Relaxed structures: Fm-3m Rh(111) on I4/mmm MoSi2(001)

5 cells of Rh(111) on 3 of MoSi2(001), with [1-21] along [110]; the film is strained by +1.1% and −2.7% in the plane and +0.6% along its normal. The learned potential PET-MAD placed the film on the substrate, for up to three pairs of terminations. DFT then relaxed up to 6 Å on each side of the interface, with the rest of the substrate held and the rest of the film rigid, and the same atoms of each slab alone.

The interface (Mo9Rh30Si18), relaxed in r2SCAN+rVV10:
57
Lattice="3.1979 3.1979 0 -6.3958 3.1979 0 0 0 36" pbc="T T F"
Si -1.597 1.596 6.551
Si -4.794 4.794 6.551
Si -1.597 4.794 6.551
Mo -3.198 3.196 7.791
Mo 0 3.196 7.791
Mo -3.198 6.394 7.791
Si -1.599 1.598 9.047
Si -4.796 4.795 9.047
Si -1.599 4.795 9.047
Si 0 0 10.351
Si -3.198 3.198 10.351
Si 0 3.198 10.351
Mo -1.599 1.599 11.622
Mo 1.599 1.599 11.622
Mo -1.599 4.797 11.622
Si 0 0 12.929
Si -3.196 3.195 12.923
Si -0.003 3.2 12.924
Si -1.595 1.589 14.235
Si 1.6 1.602 14.237
Si -1.608 4.801 14.233
Mo -3.203 3.203 15.505
Mo 0.005 3.193 15.506
Mo 3.195 3.197 15.519
Si -1.655 1.64 16.728
Si -1.563 4.745 16.721
Si -4.801 4.783 16.739
Rh -0.15 1.694 18.449
Rh -4.648 3.003 18.469
Rh -2.137 3.576 18.594
Rh 0.425 4.21 18.613
Rh -3.987 5.558 18.71
Rh -1.623 2.144 20.813
Rh 0.926 2.799 20.839
Rh -6.09 3.458 20.815
Rh -3.549 4.077 20.84
Rh -1.008 4.727 20.816
Rh -1.191 0.681 23.007
Rh -3.113 2.597 22.995
Rh -0.558 3.236 22.992
Rh -5.028 4.521 23.014
Rh -2.474 5.16 23.006
Rh -0.115 1.759 25.202
Rh -4.592 3.038 25.202
Rh -2.034 3.678 25.202
Rh 0.525 4.317 25.202
Rh -3.952 5.596 25.202
Rh -1.598 2.191 27.373
Rh 0.96 2.831 27.373
Rh -6.075 3.47 27.373
Rh -3.517 4.11 27.373
Rh -0.958 4.75 27.373
Rh -1.16 0.713 29.525
Rh -3.079 2.631 29.525
Rh -0.52 3.271 29.525
Rh -4.997 4.55 29.525
Rh -2.439 5.189 29.525

The strained slab of Fm-3m Rh(111) alone (Rh30), relaxed in r2SCAN+rVV10:
30
Lattice="3.1979 3.1979 0 -6.3958 3.1979 0 0 0 24" pbc="T T F"
Rh -0.156 1.706 6.572
Rh -4.633 2.986 6.572
Rh -2.074 3.626 6.572
Rh 0.483 4.266 6.572
Rh -3.993 5.544 6.572
Rh -1.633 2.151 8.724
Rh 0.925 2.791 8.724
Rh -6.11 3.43 8.724
Rh -3.552 4.07 8.724
Rh -0.994 4.71 8.724
Rh -1.192 0.677 10.896
Rh -3.111 2.595 10.896
Rh -0.552 3.235 10.896
Rh -5.029 4.514 10.896
Rh -2.471 5.154 10.896
Rh -0.111 1.76 13.105
Rh -4.588 3.039 13.105
Rh -2.03 3.678 13.105
Rh 0.528 4.318 13.105
Rh -3.949 5.597 13.105
Rh -1.594 2.192 15.276
Rh 0.964 2.832 15.276
Rh -6.071 3.471 15.276
Rh -3.513 4.111 15.276
Rh -0.955 4.751 15.276
Rh -1.156 0.713 17.428
Rh -3.075 2.632 17.428
Rh -0.517 3.272 17.428
Rh -4.994 4.551 17.428
Rh -2.435 5.19 17.428
